Relaxed structures: I4/mmm TaNi2(110) on Pm-3m NdB6(111)

7 cells of TaNi2(110) on 4 of NdB6(111), with [2-21] along [10-1]; the film is strained by −0.5% and −2.2% in the plane and +1.1% along its normal. The learned potential PET-MAD placed the film on the substrate, for up to three pairs of terminations. DFT then relaxed up to 6 Å on each side of the interface, with the rest of the substrate held and the rest of the film rigid, and the same atoms of each slab alone.

The interface (120 B, 20 Nd, 84 Ni and 42 Ta atoms), relaxed in r2SCAN+rVV10:
266
Lattice="11.6651 0 0 -5.8326 10.1023 0 0 0 38.4" pbc="T T F"
B 0.806 0.465 7.457
B 5.028 0.463 7.463
B 6.639 0.465 7.457
B 10.861 0.463 7.463
B 2.919 4.123 7.46
B 8.752 4.123 7.46
B -2.11 5.516 7.457
B 2.112 5.514 7.463
B 3.723 5.516 7.457
B 7.944 5.514 7.463
B 0.003 9.175 7.46
B 5.835 9.175 7.46
Nd -0.007 3.367 7.873
Nd 5.826 3.367 7.873
Nd -2.923 8.418 7.873
Nd 2.909 8.418 7.873
B 2.059 1.19 8.203
B 3.775 1.189 8.203
B 7.891 1.19 8.203
B 9.608 1.189 8.203
B 2.917 2.672 8.198
B 8.749 2.672 8.198
B -0.857 6.241 8.203
B 0.859 6.24 8.203
B 4.975 6.241 8.203
B 6.692 6.24 8.203
B 0 7.724 8.198
B 5.833 7.724 8.198
B 2.916 0.687 9.684
B 8.748 0.687 9.684
B 2.05 2.186 9.681
B 3.78 2.185 9.683
B 7.882 2.186 9.681
B 9.613 2.185 9.683
B -0.001 5.738 9.684
B 5.832 5.738 9.684
B -0.867 7.237 9.681
B 0.864 7.236 9.683
B 4.966 7.237 9.681
B 6.696 7.236 9.683
Nd -2.914 5.046 10.237
Nd 2.919 5.046 10.237
Nd -5.83 10.098 10.237
Nd 0.002 10.098 10.237
B -0.879 2.863 10.662
B 0.876 2.863 10.661
B 4.954 2.863 10.662
B 6.708 2.863 10.661
B -0.003 4.383 10.663
B 5.83 4.383 10.663
B -3.795 7.915 10.662
B -2.041 7.914 10.661
B 2.037 7.915 10.662
B 3.792 7.914 10.661
B -2.919 9.434 10.663
B 2.913 9.434 10.663
B 0.001 2.361 12.104
B 5.833 2.361 12.104
B -0.874 3.873 12.104
B 0.872 3.872 12.104
B 4.959 3.873 12.104
B 6.705 3.872 12.104
B -2.916 7.412 12.104
B 2.917 7.412 12.104
B -3.79 8.924 12.104
B -2.044 8.923 12.104
B 2.043 8.924 12.104
B 3.788 8.923 12.104
Nd 2.916 1.684 12.623
Nd 8.749 1.684 12.623
Nd 0 6.735 12.623
Nd 5.833 6.735 12.623
B -0.007 1.009 13.056
B 5.839 1.006 13.06
B -2.041 4.537 13.085
B 2.041 4.557 13.065
B 3.794 4.552 13.057
B 7.87 4.554 13.076
B -2.899 6.066 13.083
B 2.916 6.072 13.066
B -4.964 9.589 13.072
B -0.882 9.592 13.059
B 0.874 9.594 13.057
B 4.952 9.587 13.071
B 0.87 0.523 14.48
B 4.947 0.495 14.481
B 6.71 0.473 14.497
B 10.77 0.525 14.477
B 2.937 4.046 14.488
B 8.713 4.026 14.512
B -2.02 5.533 14.528
B 2.059 5.564 14.511
B 3.825 5.578 14.476
B 7.883 5.586 14.506
B -0.005 9.054 14.468
B 5.822 9.105 14.524
Nd 5.83 3.325 15.032
Nd 0.04 3.383 15.055
Nd -2.95 8.443 15.144
Nd 2.938 8.402 15.197
B 2.033 1.202 15.441
B 7.853 1.116 15.51
B 3.797 1.188 15.47
B 9.591 1.169 15.455
B 2.914 2.71 15.467
B 8.667 2.663 15.481
B -0.847 6.194 15.53
B 0.925 6.216 15.538
B 4.987 6.264 15.454
B 6.735 6.284 15.488
B 0.042 7.712 15.451
B 5.821 7.79 15.553
B 2.878 0.661 16.875
B 1.993 2.195 16.895
B 3.789 2.203 16.926
B 9.607 2.219 16.882
B 5.872 5.666 16.873
B -0.867 7.264 16.902
B 8.815 0.63 16.983
B 7.842 2.104 17
B 0.064 5.743 17.035
B 4.955 7.184 17.024
B 6.728 7.238 17.011
B 0.889 7.299 16.981
Nd 3.11 4.978 17.116
Nd -0.098 10.046 17.089
Nd 0.002 0.184 17.168
Nd 8.723 5.009 17.294
B -0.783 2.982 17.567
B 5.868 4.183 17.57
B -2 8.082 17.797
B 0.826 2.726 18.011
B -2.916 9.49 17.956
B 6.678 2.729 18.093
B 4.83 2.908 18.09
B 0.036 4.412 18.129
B 3.744 7.725 18.128
B -3.771 7.917 18.083
B 1.991 8.006 18.072
B 3.074 9.432 18.123
Ta 2.858 1.613 19.169
Ni -1.4 9.584 19.477
Ta -1.298 2.982 19.738
Ni 1.295 3.684 19.709
Ni 5.401 1.899 19.764
Ni 3.748 3.931 19.838
Ta 6.192 4.444 19.762
Ta 1.99 6.009 19.772
Ni 7.018 6.818 19.849
Ni 0.353 7.883 19.755
Ta 5.353 8.75 19.842
Ni -3.899 9.267 19.771
Ta 7.121 0.127 19.868
Ni 9.598 0.603 19.86
Ni 0.435 1.204 19.905
Ni 7.897 2.55 19.866
Ni -0.511 5.435 19.922
Ni 4.483 6.381 19.913
Ta -2.213 7.27 19.903
Ni 2.878 8.34 19.992
Ni 8.69 4.895 20.064
Ni 3.689 0.587 21.533
Ni 2.025 2.479 21.698
Ni 2.799 4.904 21.927
Ni 1.131 6.828 21.927
Ta -0.511 8.782 21.949
Ta 1.215 0.146 22.022
Ni 6.159 1.049 22.044
Ta 4.481 2.942 21.992
Ni 6.992 3.464 22.011
Ta 0.337 4.404 22.032
Ni 5.294 5.353 22.043
Ni 6.149 7.782 22.011
Ni 4.517 9.696 22.003
Ta 8.693 1.553 22.053
Ni -0.489 2.016 22.084
Ni -2.154 3.915 22.095
Ta 7.805 5.88 22.108
Ni -1.357 6.329 22.12
Ta 3.674 7.289 22.115
Ni -2.996 8.316 22.055
Ni 2 9.247 22.095
Ni -1.336 9.765 24.129
Ta 2.857 1.558 24.185
Ni 1.218 3.462 24.198
Ni 3.686 3.977 24.232
Ni 0.362 7.824 24.196
Ta 7.004 0.122 24.283
Ni 9.524 0.585 24.263
Ni 0.365 1.088 24.303
Ni 5.348 2.04 24.277
Ni 7.851 2.529 24.274
Ta -1.305 2.999 24.29
Ta 6.177 4.432 24.263
Ni 8.696 4.931 24.304
Ni -0.461 5.411 24.299
Ta 2.01 5.88 24.251
Ni 4.533 6.364 24.308
Ni 7.019 6.87 24.291
Ta -2.138 7.352 24.282
Ni 2.85 8.297 24.311
Ta 5.361 8.786 24.261
Ni -3.811 9.264 24.299
Ta 1.185 0.116 26.502
Ni 3.684 0.604 26.502
Ni 6.186 1.07 26.502
Ta 8.684 1.559 26.502
Ni -0.482 2.047 26.502
Ni 2.019 2.513 26.502
Ta 4.518 3.002 26.502
Ni 7.017 3.49 26.502
Ni -2.147 3.957 26.502
Ta 0.351 4.445 26.502
Ni 2.85 4.934 26.502
Ni 5.352 5.4 26.502
Ta 7.85 5.888 26.502
Ni -1.316 6.377 26.502
Ni 1.186 6.843 26.502
Ta 3.684 7.332 26.502
Ni 6.183 7.82 26.502
Ni -2.98 8.286 26.502
Ta -0.482 8.775 26.502
Ni 2.017 9.263 26.502
Ni 4.519 9.729 26.502
Ta 7.013 0.113 28.723
Ni 9.499 0.604 28.749
Ta 2.846 1.556 28.723
Ni 5.333 2.048 28.749
Ta -1.32 2.999 28.723
Ni 1.167 3.491 28.749
Ta 6.179 4.442 28.723
Ni 8.666 4.934 28.749
Ta 2.013 5.885 28.723
Ni 4.5 6.377 28.749
Ta -2.153 7.328 28.723
Ni 0.334 7.82 28.749
Ta 5.346 8.772 28.723
Ni -3.832 9.264 28.749
Ni 0.355 1.06 28.75
Ni 7.854 2.503 28.75
Ni 3.687 3.947 28.75
Ni -0.479 5.39 28.75
Ni 7.02 6.833 28.75
Ni 2.854 8.276 28.75
Ni -1.312 9.719 28.75
Ta 1.184 0.119 30.94
Ni 3.674 0.615 30.875
Ni 6.196 1.068 30.872
Ta 8.683 1.562 30.94
Ni -0.492 2.058 30.875
Ni 2.03 2.511 30.872
Ta 4.517 3.006 30.94
Ni 7.007 3.501 30.875
Ni -2.136 3.954 30.872
Ta 0.351 4.449 30.94
Ni 2.841 4.944 30.875
Ni 5.363 5.397 30.872
Ta 7.85 5.892 30.94
Ni -1.325 6.388 30.875
Ni 1.197 6.841 30.872
Ta 3.684 7.335 30.94
Ni 6.174 7.831 30.875
Ni -2.969 8.284 30.872
Ta -0.482 8.778 30.94
Ni 2.008 9.274 30.875
Ni 4.53 9.727 30.872

The strained slab of I4/mmm TaNi2(110) alone (84 Ni and 42 Ta atoms), relaxed in r2SCAN+rVV10:
126
Lattice="11.6651 0 0 -5.8326 10.1023 0 0 0 25.6" pbc="T T F"
Ta 7.011 0.085 7.194
Ta 2.845 1.528 7.194
Ta -1.321 2.971 7.194
Ta 6.178 4.414 7.194
Ta 2.012 5.857 7.194
Ta -2.154 7.301 7.194
Ta 5.345 8.743 7.194
Ni 9.501 0.573 7.312
Ni 0.351 1.036 7.313
Ni 5.335 2.016 7.313
Ni 7.85 2.479 7.312
Ni 1.169 3.459 7.312
Ni 3.684 3.922 7.313
Ni 8.668 4.902 7.312
Ni -0.483 5.366 7.312
Ni 4.502 6.345 7.312
Ni 7.017 6.809 7.312
Ni 0.336 7.788 7.312
Ni 2.85 8.252 7.313
Ni -3.83 9.232 7.313
Ni -1.315 9.695 7.312
Ta 1.189 0.093 9.443
Ni 3.68 0.596 9.418
Ni 6.206 1.042 9.419
Ta 8.688 1.536 9.442
Ni -0.486 2.039 9.42
Ni 2.04 2.485 9.418
Ta 4.522 2.98 9.443
Ni 7.013 3.483 9.418
Ni -2.126 3.929 9.419
Ta 0.356 4.423 9.443
Ni 2.847 4.926 9.419
Ni 5.373 5.372 9.419
Ta 7.855 5.866 9.443
Ni -1.319 6.369 9.419
Ni 1.207 6.815 9.419
Ta 3.689 7.309 9.443
Ni 6.18 7.812 9.419
Ni -2.959 8.258 9.419
Ta -0.477 8.752 9.442
Ni 2.014 9.255 9.42
Ni 4.54 9.701 9.418
Ta 7.01 0.083 11.678
Ni 9.508 0.553 11.687
Ni 0.336 1.047 11.687
Ta 2.843 1.526 11.677
Ni 5.342 1.997 11.688
Ni 7.834 2.49 11.686
Ta -1.323 2.969 11.678
Ni 1.176 3.44 11.687
Ni 3.669 3.933 11.687
Ta 6.176 4.412 11.678
Ni 8.674 4.883 11.687
Ni -0.498 5.376 11.687
Ta 2.01 5.856 11.678
Ni 4.508 6.326 11.687
Ni 7.001 6.82 11.686
Ta -2.156 7.299 11.678
Ni 0.342 7.769 11.687
Ni 2.835 8.263 11.687
Ta 5.343 8.742 11.678
Ni -3.824 9.212 11.688
Ni -1.331 9.706 11.686
Ta 1.186 0.09 13.918
Ni 3.685 0.579 13.918
Ni 6.186 1.045 13.918
Ta 8.685 1.533 13.918
Ni -0.481 2.022 13.918
Ni 2.02 2.488 13.918
Ta 4.518 2.976 13.918
Ni 7.017 3.465 13.918
Ni -2.146 3.931 13.918
Ta 0.352 4.42 13.918
Ni 2.851 4.908 13.918
Ni 5.353 5.374 13.918
Ta 7.851 5.863 13.918
Ni -1.315 6.351 13.918
Ni 1.187 6.817 13.918
Ta 3.685 7.306 13.918
Ni 6.184 7.794 13.918
Ni -2.979 8.261 13.918
Ta -0.481 8.749 13.918
Ni 2.018 9.238 13.918
Ni 4.52 9.704 13.918
Ta 7.013 0.087 16.139
Ta 2.847 1.53 16.139
Ta -1.319 2.973 16.139
Ta 6.18 4.417 16.139
Ta 2.014 5.86 16.139
Ta -2.152 7.303 16.139
Ta 5.347 8.746 16.139
Ni 9.5 0.579 16.165
Ni 0.355 1.035 16.166
Ni 5.334 2.022 16.165
Ni 7.854 2.478 16.166
Ni 1.168 3.465 16.165
Ni 3.688 3.921 16.166
Ni 8.667 4.908 16.165
Ni -0.478 5.364 16.166
Ni 4.501 6.352 16.165
Ni 7.021 6.807 16.166
Ni 0.335 7.795 16.165
Ni 2.855 8.251 16.166
Ni -3.832 9.238 16.165
Ni -1.311 9.694 16.166
Ni 3.675 0.589 18.291
Ni 6.197 1.042 18.288
Ni -0.491 2.032 18.291
Ni 2.031 2.485 18.288
Ni 7.008 3.476 18.291
Ni -2.135 3.929 18.288
Ni 2.842 4.919 18.291
Ni 5.364 5.372 18.288
Ni -1.324 6.362 18.291
Ni 1.198 6.815 18.288
Ni 6.175 7.805 18.291
Ni -2.969 8.258 18.288
Ni 2.009 9.248 18.291
Ni 4.53 9.701 18.288
Ta 1.185 0.094 18.356
Ta 8.684 1.537 18.356
Ta 4.518 2.98 18.356
Ta 0.352 4.423 18.356
Ta 7.851 5.866 18.356
Ta 3.684 7.309 18.356
Ta -0.482 8.753 18.356
